Relaxed point defects in ScMg2 (P4/nmm)

Each is one defect in a periodic cell, named by the atoms that it adds and removes. Nearby atoms may have rearranged, and its site needn't be the most stable one. Unless it was free, the lattice is the bulk crystal's, which may come from another functional.

One interstitial H atom (HMg8Sc4, net moment 0.6 μB), relaxed in r2SCAN with the lattice free:
13
Lattice="-3.2771 -3.2771 0 -3.2773 0.0001 13.0634 0.0002 -0.0002 -26.1269" pbc="T T T"
Sc -2.472 -2.466 -25.003
Mg -0.84 -0.826 -22.708
Mg -2.472 -2.464 -20.619
Mg -0.833 -0.826 -18.554
Mg -2.472 -2.471 -16.464
Sc -0.835 -0.826 -14.169
Sc -2.472 -2.464 -11.939
Mg -0.828 -0.826 -9.644
Mg -2.472 -2.465 -7.555
Mg -0.834 -0.826 -5.49
Mg -2.472 -2.459 -3.401
Sc -0.833 -0.826 -1.106
H -2.472 -0.826 0.009
